Relaxed crystal structures

Ti5O (Immm), relaxed in r2SCAN:
{"group": "Immm", "cell": {"a": 4.083, "b": 2.972, "c": 14.705}, "sites": [["Ti", "2a", 0, 0, 0], ["O", "2b", 0, 0.5, 0.5], ["Ti", "4i", 0, 0, 0.2053], ["Ti", "4i", 0, 0, 0.3986]]}

Li2B (Immm), relaxed in r2SCAN:
{"group": "Immm", "cell": {"a": 3.12, "b": 4.024, "c": 13.186}, "sites": [["B", "2a", 0, 0, 0], ["B", "2b", 0, 0.5, 0.5], ["Li", "4i", 0, 0, 0.1756], ["Li", "4i", 0, 0, 0.4103]]}

LiLa2O3 (Immm), relaxed in r2SCAN:
{"group": "Immm", "cell": {"a": 3.763, "b": 3.498, "c": 13.128}, "sites": [["La", "4i", 0, 0, 0.3601], ["Li", "2a", 0, 0, 0], ["O", "2b", 0, 0.5, 0.5], ["O", "4i", 0, 0, 0.1736]]}

LiY2O3 (Immm), relaxed in r2SCAN:
{"group": "Immm", "cell": {"a": 3.564, "b": 3.229, "c": 12.362}, "sites": [["Y", "4i", 0, 0, 0.3603], ["Li", "2a", 0, 0, 0], ["O", "2b", 0, 0.5, 0.5], ["O", "4i", 0, 0, 0.1735]]}

LiLa2O3 (Immm), relaxed in PBEsol:
{"group": "Immm", "cell": {"a": 3.746, "b": 3.44, "c": 12.998}, "sites": [["La", "4i", 0, 0, 0.3589], ["Li", "2a", 0, 0, 0], ["O", "2b", 0, 0.5, 0.5], ["O", "4i", 0, 0, 0.1712]]}

LiNd2O3 (Immm), relaxed in r2SCAN:
{"group": "Immm", "cell": {"a": 3.685, "b": 3.394, "c": 12.884}, "sites": [["Nd", "4i", 0, 0, 0.3604], ["Li", "2a", 0, 0, 0], ["O", "2b", 0, 0.5, 0.5], ["O", "4i", 0, 0, 0.172]]}

LiHo2O3 (Immm), relaxed in r2SCAN:
{"group": "Immm", "cell": {"a": 3.538, "b": 3.193, "c": 12.261}, "sites": [["Ho", "4i", 0, 0, 0.3603], ["Li", "2a", 0, 0, 0], ["O", "2b", 0, 0.5, 0.5], ["O", "4i", 0, 0, 0.1736]]}

Nd2AlO3 (Immm), relaxed in PBEsol:
{"group": "Immm", "cell": {"a": 3.67, "b": 3.565, "c": 12.528}, "sites": [["Nd", "4i", 0, 0, 0.3505], ["Al", "2a", 0, 0, 0], ["O", "2b", 0, 0.5, 0.5], ["O", "4i", 0, 0, 0.1558]]}

Nd2MgO3 (Immm), relaxed in PBEsol:
{"group": "Immm", "cell": {"a": 3.808, "b": 3.532, "c": 12.629}, "sites": [["Nd", "4i", 0, 0, 0.3585], ["Mg", "2a", 0, 0, 0], ["O", "2b", 0, 0.5, 0.5], ["O", "4i", 0, 0, 0.1712]]}

Nd2BeO3 (Immm), relaxed in PBEsol:
{"group": "Immm", "cell": {"a": 3.431, "b": 3.565, "c": 12.43}, "sites": [["Nd", "4i", 0, 0, 0.3628], ["Be", "2a", 0, 0, 0], ["O", "2b", 0, 0.5, 0.5], ["O", "4i", 0, 0, 0.1679]]}

Nd2BeBO2 (Immm), relaxed in r2SCAN:
{"group": "Immm", "cell": {"a": 3.586, "b": 3.307, "c": 15.26}, "sites": [["Nd", "4i", 0, 0, 0.3478], ["Be", "2a", 0, 0, 0], ["B", "2b", 0, 0.5, 0.5], ["O", "4i", 0, 0, 0.1892]]}

Sr2AuO3 (Immm), relaxed in r2SCAN:
{"group": "Immm", "cell": {"a": 4.316, "b": 3.494, "c": 12.734}, "sites": [["Sr", "4i", 0, 0, 0.3532], ["Au", "2a", 0, 0, 0], ["O", "2b", 0, 0.5, 0.5], ["O", "4i", 0, 0, 0.163]]}

Ba2AgO3 (Immm), relaxed in PBEsol:
{"group": "Immm", "cell": {"a": 4.279, "b": 3.712, "c": 13.337}, "sites": [["Ba", "4i", 0, 0, 0.3527], ["Ag", "2a", 0, 0, 0], ["O", "2b", 0, 0.5, 0.5], ["O", "4i", 0, 0, 0.1581]]}

Ca2TiO3 (Immm), relaxed in r2SCAN:
{"group": "Immm", "cell": {"a": 3.872, "b": 3.379, "c": 12.172}, "sites": [["Ca", "4i", 0, 0, 0.3512], ["Ti", "2a", 0, 0, 0], ["O", "2b", 0, 0.5, 0.5], ["O", "4i", 0, 0, 0.1613]]}
